Relaxed point defects in Lu2W3O12 (Pbcn)

Each is one defect in a periodic cell, named by the atoms that it adds and removes. Nearby atoms may have rearranged, and its site needn't be the most stable one. Unless it was free, the lattice is the bulk crystal's, which may come from another functional.

One O vacancy (Lu8O47W12, charge -2), relaxed in r2SCAN:
67
Lattice="0 9.9134 0 0 0 10.0153 13.8334 0 0" pbc="T T T"
O 10.177 8.149 0.087
O 10.501 3.229 0.205
Lu 5.267 7.458 0.324
Lu 1.615 2.424 0.357
O 13.352 3.055 0.493
O 7.329 8.172 0.634
O 8.866 0.721 0.855
O 11.967 5.648 0.859
W 11.898 3.878 1.119
W 8.902 8.867 1.106
O 7.749 3.68 1.333
O 12.833 8.592 1.424
O 1.207 0.558 1.483
O 5.737 5.778 1.654
O 4.634 8.567 2.109
O 1.907 3.299 2.298
W 6.884 4.708 2.505
W 0.045 9.576 2.485
O 9.202 8.508 2.832
O 11.782 3.567 2.878
O 12.877 0.829 3.391
O 8.059 5.731 3.382
O 5.952 3.684 3.632
O 0.924 8.507 3.612
W 4.908 8.808 3.856
W 1.834 3.765 4.026
O 4.928 0.647 4.187
O 6.489 8.125 4.308
O 1.39 5.451 4.381
Lu 12.469 2.559 4.684
Lu 8.563 7.473 4.666
O 3.635 7.966 4.791
O 3.114 2.968 5.016
O 10.375 1.923 5.174
O 10.512 6.656 5.181
Lu 5.213 2.501 5.313
Lu 1.617 7.373 5.355
O 7.42 1.915 5.574
O 13.313 7.022 5.828
O 8.937 9.35 5.753
O 12.179 4.348 5.912
W 8.987 1.202 6.059
W 11.856 6.081 6.205
O 13.112 1.294 6.326
O 7.764 6.339 6.365
O 5.723 4.235 6.594
O 1.292 9.106 6.656
O 4.683 1.427 7.152
O 2.299 6.299 7.165
W 0.103 0.227 7.494
W 6.878 5.265 7.481
O 9.194 1.48 7.815
O 11.459 6.332 7.927
O 8.045 4.22 8.339
O 12.739 9.138 8.37
O 0.99 1.237 8.65
O 5.972 6.261 8.651
W 4.932 1.087 8.881
W 1.988 6.018 8.899
O 4.936 9.232 9.117
O 1.951 4.265 9.219
O 0.42 6.748 9.324
O 6.502 1.763 9.373
Lu 8.549 2.52 9.655
Lu 12.194 7.452 9.684
O 3.66 1.837 9.88
O 3.253 6.768 9.912

One O vacancy (Lu8O47W12, charge +2), loosely relaxed in HSE06:
67
Lattice="0 9.9134 0 0 0 10.0153 13.8334 0 0" pbc="T T T"
O 3.585 1.873 0.126
Lu 5.259 7.518 0.14
O 10.186 8.157 0.065
Lu 1.475 2.487 0.316
O 10.36 3.311 0.349
O 7.342 8.179 0.437
O 13.252 3.197 0.607
O 11.866 5.703 0.922
O 8.847 0.661 0.957
W 8.875 8.801 1.06
W 11.773 3.961 1.208
O 12.914 8.716 1.324
O 5.939 5.755 1.364
O 7.491 3.413 1.628
O 1.105 0.826 1.706
O 2.326 3.617 2.148
O 4.752 8.475 2.09
W 6.631 4.654 2.505
W 13.799 9.661 2.526
O 9.071 8.29 2.754
O 11.653 3.611 2.951
O 12.667 0.771 3.452
O 5.105 4.003 3.461
O 7.749 5.521 3.527
W 3.186 4.143 3.566
O 0.863 8.575 3.599
W 4.979 8.905 3.795
O 5.001 0.77 4.02
O 2.543 5.679 4.085
O 6.499 8.19 4.347
Lu 11.885 2.354 4.734
Lu 8.566 7.368 4.68
O 3.674 8.23 4.772
O 2.988 2.988 4.86
O 10.605 6.691 5.114
O 9.931 1.758 5.253
Lu 1.683 7.457 5.308
Lu 5.091 2.311 5.548
O 13.488 6.607 5.51
O 7.116 1.59 5.844
O 11.943 4.209 5.848
O 8.791 9.131 5.975
W 11.929 5.974 6.062
W 8.716 0.955 6.277
O 13.008 1.386 6.323
O 5.76 4.199 6.395
O 7.888 6.14 6.37
O 1.151 9.172 6.559
O 2.276 6.374 7.147
O 4.31 1.59 7.338
W 0.029 0.303 7.449
W 6.844 5.188 7.425
O 11.723 6.357 7.777
O 9.027 1.304 7.982
O 12.693 9.198 8.294
O 5.895 6.283 8.436
O 7.837 4.136 8.451
O 0.946 1.255 8.632
W 1.98 6.014 8.862
W 4.747 1.169 9.019
O 1.878 4.261 9.11
O 4.735 9.321 9.124
O 6.357 1.772 9.408
O 0.466 6.767 9.365
Lu 12.22 7.478 9.642
Lu 8.448 2.451 9.786
O 3.288 6.645 9.886

One O vacancy (Lu8O47W12, charge +1, atomic moments summing to 0.9 μB), loosely relaxed in HSE06:
67
Lattice="0 9.9134 0 0 0 10.0153 13.8334 0 0" pbc="T T T"
O 10.136 8.113 0.077
Lu 1.558 2.511 0.299
Lu 5.205 7.457 0.261
O 10.408 3.212 0.353
O 13.298 3.188 0.591
O 7.3 8.114 0.569
O 11.846 5.67 0.848
O 8.813 0.617 0.984
W 8.853 8.761 1.112
W 11.808 3.933 1.177
O 12.887 8.711 1.308
O 5.766 5.712 1.546
O 1.124 0.795 1.624
O 7.48 3.424 1.605
O 2.389 3.66 2.012
O 4.657 8.504 2.132
W 13.805 9.677 2.476
W 6.609 4.6 2.588
O 9.112 8.281 2.803
O 11.699 3.637 2.93
O 12.699 0.822 3.395
W 3.129 4.281 3.484
O 5.22 3.858 3.569
O 7.746 5.493 3.593
O 0.858 8.607 3.568
W 4.954 8.911 3.833
O 5.062 0.762 4.027
O 2.358 5.765 4.027
O 6.47 8.151 4.345
Lu 11.928 2.381 4.714
Lu 8.51 7.347 4.713
O 3.14 3.124 4.881
O 3.648 8.296 4.85
O 10.565 6.681 5.098
O 9.987 1.784 5.239
Lu 1.663 7.468 5.277
Lu 5.088 2.415 5.46
O 13.429 6.706 5.535
O 7.179 1.659 5.803
O 11.981 4.239 5.82
O 8.783 9.165 5.944
W 11.895 6.001 6.058
W 8.747 0.994 6.257
O 13.002 1.391 6.306
O 5.813 4.194 6.544
O 7.886 6.203 6.477
O 1.136 9.182 6.572
O 2.269 6.395 7.112
O 4.413 1.44 7.234
W 0.009 0.309 7.448
W 6.888 5.2 7.54
O 11.642 6.357 7.773
O 9.046 1.337 7.968
O 12.659 9.203 8.284
O 7.928 4.162 8.535
O 0.912 1.264 8.63
O 5.92 6.241 8.589
W 1.946 6.024 8.816
W 4.806 1.071 8.928
O 1.873 4.268 9.038
O 4.809 9.227 9.115
O 6.403 1.707 9.336
O 0.405 6.751 9.288
Lu 12.181 7.481 9.623
Lu 8.439 2.431 9.822
O 3.22 6.686 9.859
O 3.61 1.805 9.998

One O vacancy (Lu8O47W12), loosely relaxed in HSE06:
67
Lattice="0 9.9134 0 0 0 10.0153 13.8334 0 0" pbc="T T T"
O 10.163 8.14 0.13
O 10.566 3.124 0.228
Lu 5.254 7.503 0.292
Lu 1.673 2.414 0.399
O 13.435 3.176 0.661
O 7.332 8.184 0.661
O 8.843 0.717 0.828
O 11.864 5.6 0.932
W 8.891 8.883 1.115
W 11.88 3.846 1.178
O 7.745 3.704 1.324
O 12.92 8.558 1.404
O 5.748 5.787 1.595
O 1.145 0.665 1.661
O 4.608 8.598 2.102
O 2.484 3.336 2.25
W 6.88 4.748 2.466
W 0.002 9.553 2.545
O 9.191 8.567 2.835
O 11.684 3.506 2.905
O 8.045 5.767 3.331
O 12.702 0.675 3.435
O 5.955 3.765 3.615
O 0.894 8.502 3.657
W 4.898 8.921 3.821
W 2.05 3.779 3.907
O 4.878 0.765 4.091
O 6.474 8.254 4.265
O 2.243 5.476 4.371
O 0.651 2.927 4.584
Lu 12.287 2.418 4.738
Lu 8.54 7.486 4.652
O 3.65 8.161 4.821
O 10.174 1.862 5.128
O 10.536 6.747 5.194
Lu 5.176 2.578 5.257
Lu 1.683 7.365 5.372
O 7.281 1.893 5.577
O 13.401 6.712 5.657
O 8.794 9.334 5.822
O 11.908 4.267 5.87
W 8.836 1.175 6.067
W 11.848 6.016 6.143
O 7.715 6.301 6.313
O 12.927 1.229 6.451
O 5.672 4.252 6.615
O 1.171 9.106 6.667
O 4.575 1.478 7.068
O 2.269 6.335 7.239
W 6.85 5.274 7.467
W 0.03 0.216 7.56
O 9.117 1.492 7.788
O 11.579 6.321 7.869
O 8.021 4.255 8.326
O 12.722 9.096 8.433
O 5.987 6.293 8.625
O 0.922 1.233 8.703
W 4.922 1.092 8.771
W 1.983 5.996 8.954
O 4.978 9.248 8.994
O 6.476 1.795 9.235
O 2.005 4.245 9.232
O 0.407 6.648 9.414
Lu 8.536 2.537 9.648
Lu 12.175 7.392 9.716
O 3.668 1.76 9.818
O 3.235 6.778 9.935

One O vacancy (Lu8O47W12, charge -1, atomic moments summing to 0.9 μB), loosely relaxed in HSE06:
67
Lattice="0 9.9134 0 0 0 10.0153 13.8334 0 0" pbc="T T T"
O 10.135 8.116 0.097
O 10.577 3.093 0.186
Lu 5.236 7.511 0.304
Lu 1.693 2.397 0.461
O 13.436 3.174 0.642
O 7.319 8.2 0.668
O 8.857 0.715 0.8
O 11.834 5.579 0.936
W 8.89 8.883 1.099
W 11.874 3.82 1.161
O 7.789 3.71 1.32
O 12.858 8.491 1.456
O 1.089 0.585 1.617
O 5.787 5.798 1.589
O 4.592 8.62 2.102
O 2.494 3.177 2.262
W 6.928 4.761 2.461
W 13.814 9.495 2.562
O 9.213 8.571 2.814
O 11.654 3.455 2.874
O 8.086 5.79 3.328
O 12.697 0.613 3.471
O 6.013 3.783 3.609
O 0.904 8.446 3.652
W 4.908 8.942 3.821
W 2.134 3.774 3.937
O 4.912 0.781 4.088
O 6.49 8.261 4.229
O 0.599 2.931 4.53
O 2.292 5.473 4.503
Lu 12.391 2.432 4.729
Lu 8.552 7.521 4.655
O 3.671 8.194 4.843
O 10.164 1.916 5.085
Lu 5.014 2.66 5.201
O 10.547 6.782 5.196
Lu 1.711 7.329 5.386
O 7.274 1.949 5.543
O 13.405 6.714 5.696
O 8.773 9.384 5.779
O 11.885 4.282 5.865
W 8.824 1.236 6.019
W 11.843 6.023 6.152
O 7.705 6.343 6.318
O 12.878 1.217 6.491
O 5.671 4.282 6.595
O 1.152 9.111 6.661
O 4.592 1.483 7.044
O 2.283 6.375 7.311
W 6.836 5.298 7.459
W 0.023 0.215 7.575
O 9.115 1.548 7.749
O 11.556 6.312 7.88
O 8.004 4.282 8.327
O 12.741 9.079 8.478
O 5.963 6.304 8.625
W 4.934 1.082 8.74
O 0.92 1.235 8.703
W 1.979 5.989 9.008
O 4.998 9.233 8.963
O 6.482 1.793 9.229
O 2.025 4.237 9.26
O 0.382 6.607 9.452
Lu 8.539 2.543 9.616
Lu 12.166 7.374 9.727
O 3.669 1.733 9.781
O 3.21 6.787 10.012
